Relaxed point defects in LaIPo (P21/c)

Each is one defect in a periodic cell, named by the atoms that it adds and removes. Nearby atoms may have rearranged, and its site needn't be the most stable one. Unless it was free, the lattice is the bulk crystal's, which may come from another functional.

One interstitial H atom (HI16La16Po16, charge +1), loosely relaxed in r2SCAN:
49
Lattice="-6.3182 8.0132 -8.0048 -6.3182 -8.0132 -8.0048 -9.4535 8.0132 8.0781" pbc="T T T"
I -12.69 2.648 -13.286
Po -10.064 -1.991 -12.154
I -14.182 5.277 -10.693
La -11.391 3.46 -10.288
La -8.49 -0.482 -9.688
I -13.483 1.227 -9.309
Po -10.874 -2.133 -8.126
Po -18.752 5.908 -8.071
Po -10.823 5.887 -8.133
Po -9.679 2.013 -7.899
I -7.071 -1.338 -6.768
I -14.976 6.666 -6.676
I -7.07 6.7 -6.604
La -12.081 0.38 -6.366
La -12.096 8.409 -6.384
La -19.926 8.43 -6.312
La -9.244 -3.594 -5.63
La -17.117 4.372 -5.619
La -9.254 4.386 -5.622
I -6.354 2.694 -5.353
I -14.242 2.644 -5.296
H -4.611 -3.166 -4.313
Po -11.64 -1.944 -4.094
Po -3.77 -1.554 -4.133
Po -11.678 6.04 -4.118
Po -10.46 1.883 -3.888
Po -10.472 9.901 -3.922
Po -18.393 10.004 -3.831
I -7.887 5.242 -2.685
I -15.782 5.251 -2.677
La -12.865 3.542 -2.364
La -4.967 3.516 -2.403
La -12.861 11.596 -2.394
La -10.058 7.519 -1.654
La -10.025 -0.461 -1.601
La -2.048 -0.418 -1.457
I -15.08 9.339 -1.424
I -7.11 1.249 -1.331
I -15.005 1.309 -1.208
Po -12.482 5.898 -0.073
Po -11.213 2.071 0.129
Po -3.347 2.071 0.103
Po -11.227 10.09 0.054
I -8.67 6.68 1.297
La -13.729 8.537 1.412
La -10.781 4.429 2.361
I -7.916 2.714 2.669
Po -12.035 9.746 4.09
I -9.459 5.338 5.317

One interstitial H atom (HI16La16Po16, charge -1), relaxed in r2SCAN:
49
Lattice="-6.3182 8.0132 -8.0048 -6.3182 -8.0132 -8.0048 -9.4535 8.0132 8.0781" pbc="T T T"
I -12.778 2.595 -13.152
Po -10.07 -1.86 -12.141
I -14.191 5.265 -10.665
La -11.272 3.548 -10.333
La -8.454 -0.512 -9.575
I -13.476 1.308 -9.266
Po -10.896 -2.117 -8.068
Po -10.856 5.929 -8.083
Po -18.759 6.02 -8.041
Po -9.692 2.035 -7.849
I -7.087 -1.352 -6.651
I -14.934 6.678 -6.694
I -7.041 6.721 -6.718
La -12.083 8.467 -6.351
La -12.138 0.4 -6.349
La -19.73 8.873 -6.314
La -9.262 -3.61 -5.594
La -17.151 4.479 -5.592
La -9.191 4.45 -5.649
I -14.238 2.701 -5.264
I -6.315 2.689 -5.313
I -14.265 10.674 -5.225
Po -11.683 -1.96 -4.09
Po -3.83 -1.918 -4.067
Po -11.604 6.084 -4.097
Po -10.431 1.884 -3.946
Po -10.514 9.945 -3.834
Po -18.231 9.909 -3.614
I -15.721 5.334 -2.679
I -7.86 5.308 -2.682
La -12.79 3.566 -2.354
La -4.927 3.606 -2.401
La -12.915 11.632 -2.276
La -10 -0.499 -1.653
La -2.121 -0.449 -1.616
La -10.045 7.569 -1.567
I -7.029 1.253 -1.354
I -14.991 1.412 -1.214
I -15.019 9.313 -1.177
Po -10.908 2.1 -0.054
Po -12.505 5.95 -0.107
Po -3.331 2.079 0.112
Po -11.256 10.111 0.155
I -8.72 6.653 1.342
La -13.619 8.413 1.715
H -12.92 3.059 1.851
La -11.067 4.249 2.363
Po -11.98 9.936 4.173
I -9.476 5.316 5.325
